Relaxed structures from a DFT study of interstitial Cu in Ge4Se3S (P-1)

They can include metastable forms and reference structures, such as a clean host or a free molecule. Learned potentials proposed many of the starting structures, and made any amorphous part.

A periodic cell (CuGe32S8Se24, charge +1), relaxed in DD-RSH-CAM:
65
Lattice="-11.7588 0.0165 -0.0215 3.5389 -2.9523 -10.8487 -3.7098 -11.5476 0.0072" pbc="T T T"
Cu 0.399 -8.893 -10.366
Ge -11.729 -13.508 -9.554
Ge -5.869 -13.421 -9.563
Ge -6.946 -7.629 -9.589
Ge -4.552 -4.764 -9.477
Ge -3.388 -10.58 -9.424
Ge 1.369 -4.846 -9.394
Ge -9.182 -10.658 -9.31
Ge -1.27 -7.512 -9.35
Se -2.473 -13.854 -9.21
Se -8.37 -13.781 -9.225
Se -5.913 -10.896 -9.224
Se -3.649 -8.024 -9.176
Se -7.074 -5.11 -9.24
Se -1.204 -5.075 -9.16
Se 0.027 -10.997 -9.063
Se -9.385 -8.095 -9.063
Se -6.571 -7.974 -7.052
S -4.142 -5.106 -7.08
S -8.782 -10.973 -6.973
S -2.978 -10.959 -7.046
S -9.955 -5.125 -7.036
Se -7.598 -2.224 -7.043
Se -1.746 -2.176 -7.038
Se -0.68 -7.984 -6.907
Ge -2.918 -13.366 -6.694
Ge -6.41 -10.523 -6.707
Ge -4.109 -7.491 -6.653
Ge -7.558 -4.751 -6.722
Ge -1.782 -4.684 -6.668
Ge -5.062 -1.838 -6.702
Ge -12.391 -10.545 -6.61
Ge -9.898 -7.493 -6.548
Ge -1.902 -7.072 -4.471
Ge -6.838 -12.656 -4.175
Ge -7.949 -6.922 -4.157
Ge -11.307 -3.953 -4.15
Ge -5.494 -3.917 -4.151
Ge -8.986 -1.156 -4.154
Ge -10.206 -9.753 -4.123
Ge -4.333 -9.767 -4.145
Se -5.44 -6.485 -3.955
Se -11.222 -6.508 -3.876
S -3.1 -3.511 -3.908
Se -10.171 -12.295 -3.84
Se -4.302 -12.302 -3.842
S -1.932 -9.417 -3.849
S -7.838 -9.324 -3.799
S -8.93 -3.555 -3.808
Se -2.532 -6.402 -1.841
Se -4.853 -9.356 -1.662
Se -11.873 -3.585 -1.671
Se -9.429 -0.667 -1.657
Se -3.54 -0.68 -1.663
Se -10.743 -9.371 -1.643
Se -8.359 -6.451 -1.647
Ge -2.658 -3.871 -1.56
Se -5.963 -3.601 -1.632
Ge -13.274 -9.673 -1.47
Ge -5.023 -6.821 -1.479
Ge -7.377 -9.696 -1.43
Ge -8.494 -3.917 -1.437
Ge -10.852 -6.846 -1.345
Ge -6.034 -1.061 -1.34
Ge -0.17 -1.067 -1.341

A periodic cell (CuGe32S8Se24, net moment 1 μB), relaxed in DD-RSH-CAM:
65
Lattice="-11.7588 0.0165 -0.0215 3.5389 -2.9523 -10.8487 -3.7098 -11.5476 0.0072" pbc="T T T"
Cu 0.392 -8.897 -10.372
Ge -11.721 -13.514 -9.567
Ge -5.873 -13.415 -9.564
Ge -6.949 -7.636 -9.595
Ge -4.556 -4.765 -9.489
Ge -3.39 -10.569 -9.436
Ge -1.279 -7.507 -9.369
Ge 1.356 -4.84 -9.403
Ge -9.185 -10.66 -9.321
Se -2.471 -13.853 -9.21
Se -8.377 -13.777 -9.23
Se -5.916 -10.888 -9.222
Se -3.66 -8.013 -9.179
Se -7.08 -5.114 -9.242
Se -1.222 -5.069 -9.169
Se 0.026 -10.998 -9.068
Se -9.395 -8.093 -9.071
S -4.151 -5.1 -7.077
S -8.784 -10.965 -6.974
S -2.976 -10.946 -7.049
Se -6.564 -7.97 -7.047
S -9.966 -5.119 -7.035
Se -7.601 -2.228 -7.039
Se -1.752 -2.168 -7.029
Se -0.701 -7.978 -6.909
Ge -2.922 -13.355 -6.685
Ge -6.413 -10.523 -6.697
Ge -7.567 -4.758 -6.713
Ge -1.792 -4.689 -6.663
Ge -5.065 -1.834 -6.698
Ge -12.388 -10.537 -6.601
Ge -9.918 -7.494 -6.553
Ge -4.102 -7.491 -6.635
Ge -1.899 -7.059 -4.464
Ge -6.827 -12.658 -4.18
Ge -4.321 -9.768 -4.159
Ge -7.953 -6.929 -4.171
Ge -11.297 -3.956 -4.159
Ge -5.494 -3.922 -4.159
Ge -8.986 -1.158 -4.163
Ge -10.207 -9.747 -4.126
Se -5.443 -6.494 -3.953
Se -4.29 -12.306 -3.853
Se -11.22 -6.512 -3.875
S -3.1 -3.517 -3.909
Se -10.169 -12.294 -3.841
S -1.922 -9.419 -3.85
S -7.837 -9.334 -3.8
S -8.922 -3.566 -3.807
Se -2.524 -6.412 -1.846
Se -4.839 -9.356 -1.664
Se -11.868 -3.585 -1.674
Se -9.43 -0.668 -1.651
Se -3.537 -0.689 -1.656
Se -10.734 -9.371 -1.633
Se -8.347 -6.456 -1.646
Ge -2.655 -3.878 -1.553
Se -5.953 -3.606 -1.624
Ge -13.268 -9.676 -1.459
Ge -5.017 -6.824 -1.466
Ge -7.363 -9.7 -1.421
Ge -8.487 -3.922 -1.423
Ge -10.842 -6.843 -1.332
Ge -6.033 -1.066 -1.329
Ge -0.171 -1.062 -1.331

A periodic cell (CuGe32S8Se24, charge +3), relaxed in DD-RSH-CAM:
65
Lattice="-11.7588 0.0165 -0.0215 3.5389 -2.9523 -10.8487 -3.7098 -11.5476 0.0072" pbc="T T T"
Ge -9.594 -10.164 -10.367
Ge -0.37 -13.277 -10.245
Ge -6.967 -7.601 -9.567
Ge -5.848 -13.419 -9.394
Ge -1.134 -7.654 -9.447
Ge -4.512 -4.771 -9.409
Ge 1.341 -4.809 -9.418
Se -0.231 -10.825 -9.329
Ge -3.475 -10.581 -9.34
Se -9.494 -7.893 -9.324
Se -7.011 -5.084 -9.251
Se -2.631 -13.802 -9.24
Se -5.99 -10.932 -9.149
Se -3.619 -8.055 -9.13
Se -1.184 -5.137 -9.13
Se -8.27 -13.857 -9.026
Cu -10.051 -12.205 -8.65
S -9.909 -5.144 -7.069
S -2.986 -10.943 -6.977
Se -6.587 -7.978 -7.042
S -4.095 -5.171 -7.044
Se -7.617 -2.176 -7.049
S -8.886 -10.942 -6.95
Se -0.642 -8.005 -6.947
Se -1.685 -2.228 -6.932
Ge -2.851 -13.358 -6.668
Ge -12.363 -10.546 -6.739
Ge -9.856 -7.561 -6.738
Ge -4.09 -7.552 -6.655
Ge -7.525 -4.702 -6.739
Ge -6.561 -10.558 -6.636
Ge -1.718 -4.771 -6.641
Ge -5.255 -1.665 -6.169
Ge -1.893 -7.065 -4.332
Ge -4.257 -9.837 -4.243
Ge -10.185 -9.738 -4.168
Ge -11.264 -3.966 -4.157
Ge -8.97 -1.191 -4.16
Ge -7.893 -6.945 -4.131
Ge -5.424 -3.998 -4.072
Ge -3.072 -1.212 -4.101
Se -11.193 -6.536 -3.865
Se -10.164 -12.288 -3.779
Se -4.255 -12.342 -3.815
S -1.883 -9.45 -3.848
S -7.825 -9.354 -3.76
Se -5.378 -6.543 -3.771
S -8.886 -3.588 -3.784
S -3.043 -3.607 -3.729
Se -2.53 -6.419 -1.673
Se -10.721 -9.392 -1.635
Se -4.938 -9.339 -1.65
Se -8.339 -6.453 -1.601
Se -11.799 -3.603 -1.645
Se -5.949 -3.616 -1.576
Se -9.353 -0.704 -1.633
Se -3.524 -0.701 -1.605
Ge -13.218 -9.744 -1.505
Ge -7.475 -9.724 -1.387
Ge -10.801 -6.88 -1.379
Ge -8.481 -3.902 -1.408
Ge -2.582 -3.851 -1.354
Ge -5.044 -6.795 -1.252
Ge -6.001 -1.098 -1.252
Ge -0.079 -1.115 -1.32

A periodic cell (CuGe32S8Se24, charge +2, net moment 1 μB), relaxed in DD-RSH-CAM:
65
Lattice="-11.7588 0.0165 -0.0215 3.5389 -2.9523 -10.8487 -3.7098 -11.5476 0.0072" pbc="T T T"
Ge -9.579 -10.168 -10.353
Ge -0.331 -13.28 -10.181
Ge -1.13 -7.652 -9.475
Ge -6.963 -7.6 -9.545
Ge -5.868 -13.422 -9.435
Ge -3.49 -10.585 -9.369
Ge -4.523 -4.768 -9.417
Ge 1.352 -4.809 -9.426
Se -0.222 -10.819 -9.324
Se -9.492 -7.898 -9.301
Se -2.608 -13.809 -9.235
Se -6.009 -10.922 -9.157
Se -3.616 -8.054 -9.161
Se -7.025 -5.08 -9.228
Se -1.176 -5.138 -9.163
Se -8.297 -13.848 -9.047
Cu -10.033 -12.159 -8.585
S -9.921 -5.138 -7.071
S -2.995 -10.937 -6.996
Se -6.576 -7.979 -7.024
Se -0.652 -7.993 -6.961
S -4.084 -5.168 -7.044
Se -7.633 -2.163 -7.009
Se -1.696 -2.231 -6.954
S -8.875 -10.925 -6.891
Ge -2.869 -13.351 -6.676
Ge -0.619 -10.551 -6.719
Ge -9.867 -7.552 -6.724
Ge -4.072 -7.552 -6.687
Ge -1.708 -4.77 -6.677
Ge -7.536 -4.691 -6.723
Ge -6.535 -10.555 -6.65
Ge -5.24 -1.67 -6.173
Ge -1.902 -7.068 -4.347
Ge -10.172 -9.756 -4.181
Ge -4.28 -9.828 -4.227
Ge -11.274 -3.972 -4.158
Ge -8.96 -1.212 -4.191
Ge -7.886 -6.953 -4.134
Ge -5.421 -4 -4.068
Ge -3.073 -1.207 -4.101
Se -11.205 -6.538 -3.864
Se -10.162 -12.3 -3.773
Se -4.26 -12.335 -3.813
S -7.816 -9.359 -3.757
S -1.902 -9.445 -3.841
Se -5.372 -6.543 -3.77
S -8.898 -3.602 -3.78
S -3.041 -3.602 -3.729
Se -2.522 -6.422 -1.679
Se -9.365 -0.709 -1.654
Se -10.721 -9.398 -1.65
Se -4.917 -9.353 -1.639
Se -8.342 -6.458 -1.607
Se -11.807 -3.609 -1.647
Se -5.948 -3.619 -1.577
Se -3.523 -0.701 -1.606
Ge -13.218 -9.75 -1.498
Ge -7.46 -9.722 -1.378
Ge -10.805 -6.888 -1.375
Ge -8.484 -3.907 -1.393
Ge -2.585 -3.859 -1.357
Ge -5.031 -6.811 -1.251
Ge -0.087 -1.117 -1.319
Ge -6.001 -1.099 -1.234
